Relaxed structures: bilayer LaGeI

The layers stand free in vacuum.

One layer alone (2 Ge, 2 I and 2 La atoms), relaxed in r2SCAN+rVV10:
6
Lattice="4.3886 0 0 -2.1943 3.8007 0 0 0 34.56" pbc="T T F"
I 2.194 1.267 18.963
La 0 0 21.075
Ge 0 2.534 22.997
Ge 2.194 1.267 23.233
La 0 0 25.156
I 0 2.534 27.266
